Relaxed point defects in GeSiS4 (I-4)

Each is one defect in a periodic cell, named by the atoms that it adds and removes. Nearby atoms may have rearranged, and its site needn't be the most stable one. Unless it was free, the lattice is the bulk crystal's, which may come from another functional.

Si in place of one S atom (Ge8S31Si9, charge -3, atomic moments summing to 0.7 μB), relaxed in r2SCAN+rVV10:
48
Lattice="-11.0182 0 0 0 -11.0182 0 -5.5091 -5.5091 8.8917" pbc="T T T"
Ge -5.433 -5.541 0.065
Ge -5.54 -0.055 0.054
Ge -10.983 -5.481 0.275
S -1.394 -1.535 0.692
S -4.264 -9.604 1.187
S -1.378 -7.168 1.175
S -6.762 -6.956 1.206
S -4.149 -4.089 1.166
S -9.562 -3.663 1.204
S -6.773 -1.514 1.234
Si -9.563 -9.961 1.328
Si -10.948 -2.297 1.994
Si -11.092 -8.435 2.256
Si -5.53 -8.3 2.295
Si -5.456 -2.833 2.314
S -9.934 -11.617 2.823
S -4.105 -12.459 3.243
S -12.054 -3.687 3.249
S -9.804 -7.049 3.348
S -6.84 -9.565 3.386
S -4.239 -7.039 3.408
S -12.414 -9.639 3.468
S -6.6 -4.094 3.483
Ge -8.49 -2.768 4.129
Ge -13.645 -13.669 4.394
Ge -13.798 -8.316 4.538
Ge -8.355 -8.288 4.483
S -12.458 -6.819 5.523
S -3.887 -4.128 5.492
S -7.07 -12.436 5.55
S -12.432 -12.29 5.645
S -7.081 -6.898 5.635
S -9.654 -4.322 5.554
S -9.551 -9.751 5.667
S -4.03 -9.733 5.751
Si -13.737 -5.516 6.606
Si -8.391 -5.525 6.631
Si -8.193 -11.099 6.667
Si -13.756 -11.072 6.791
S -15.2 -6.756 7.438
S -7.033 -15.223 7.566
S -12.448 -15.294 7.765
S -9.575 -12.338 7.777
S -12.406 -9.781 7.839
S -6.937 -9.833 7.775
S -9.629 -6.838 7.82
S -15.042 -12.328 7.852
Ge -5.59 -5.443 8.734

Ge in place of one S atom (Ge9S31Si8, charge -2), relaxed in r2SCAN+rVV10:
48
Lattice="-11.0182 0 0 0 -11.0182 0 -5.5091 -5.5091 8.8917" pbc="T T T"
Ge -5.432 -5.527 0.076
Ge -11.011 -5.435 0.091
Ge -5.558 -0.067 0.061
S -1.425 -1.566 0.658
S -4.279 -9.622 1.19
S -6.766 -6.952 1.201
S -1.232 -6.898 1.24
S -4.133 -4.079 1.155
S -9.751 -3.913 1.171
Ge -9.432 -9.995 1.315
S -6.776 -1.518 1.263
Si -11.063 -2.377 2
Si -10.976 -8.332 2.254
Si -5.53 -8.296 2.286
Si -5.439 -2.837 2.322
S -9.977 -11.772 2.833
S -4.11 -12.452 3.267
S -12.405 -9.549 3.318
S -12.121 -3.728 3.304
S -6.824 -9.557 3.407
S -9.732 -6.999 3.409
S -4.231 -7.02 3.375
S -6.561 -4.137 3.469
Ge -8.479 -2.846 4.112
Ge -13.686 -13.66 4.444
Ge -13.776 -8.282 4.491
Ge -8.309 -8.28 4.524
S -7.095 -12.466 5.517
S -12.447 -6.807 5.506
S -3.919 -4.127 5.539
S -9.662 -4.301 5.597
S -12.445 -12.294 5.702
S -9.55 -9.751 5.662
S -4.006 -9.725 5.691
S -7.067 -6.881 5.69
Si -8.232 -11.148 6.631
Si -13.747 -5.536 6.606
Si -8.396 -5.508 6.667
Si -13.732 -11.002 6.783
S -15.189 -6.799 7.444
S -7.036 -15.215 7.616
S -6.948 -9.821 7.717
S -12.468 -15.308 7.772
S -9.573 -12.348 7.803
S -9.65 -6.837 7.821
S -15.052 -12.26 7.89
S -12.399 -9.738 7.858
Ge -5.581 -5.476 8.729

Ge in place of one Si atom (Ge9S32Si7, charge -2), loosely relaxed in r2SCAN+rVV10:
48
Lattice="-11.0182 0 0 0 -11.0182 0 -5.5091 -5.5091 8.8917" pbc="T T T"
Ge -11.044 -5.389 0.049
Ge -5.513 -0.102 0.059
S -9.762 -9.64 0.95
S -6.718 -6.927 1.001
S -4.234 -9.6 1.117
S -1.361 -6.873 1.067
S -9.717 -4.064 1.242
S -4.268 -4.107 1.162
S -6.826 -1.462 1.237
S -1.24 -1.449 1.15
Ge -11.063 -8.298 2.148
Si -5.489 -8.233 2.15
Si -5.595 -2.843 2.317
Si -10.921 -2.648 2.318
S -4.166 -12.545 3.244
S -6.863 -9.49 3.154
S -9.639 -6.962 3.185
S -12.39 -9.615 3.341
S -4.195 -6.984 3.284
S -12.317 -3.97 3.288
S -9.633 -12.462 3.386
S -6.843 -4.01 3.467
Ge -8.26 -8.238 4.374
Ge -2.757 -2.756 4.44
Ge -2.775 -8.276 4.474
Ge -8.264 -13.741 4.96
S -6.666 -11.834 5.501
S -4.107 -9.762 5.542
S -12.442 -6.787 5.515
S -9.872 -4.677 5.532
S -12.539 -12.355 5.64
S -9.495 -9.624 5.577
S -7.035 -6.885 5.613
S -4.005 -4.201 5.605
Si -8.066 -10.849 6.615
Si -8.469 -5.654 6.648
Si -13.817 -11.003 6.679
Si -13.735 -5.534 6.654
S -7.049 -15.327 7.617
S -9.468 -12.216 7.578
S -15.104 -6.835 7.644
S -12.426 -9.716 7.666
S -12.476 -15.326 7.84
S -15.089 -12.219 7.861
S -7.01 -9.561 7.958
S -9.523 -6.939 8
Ge -10.933 -11.001 8.771
Ge -5.573 -5.553 8.766
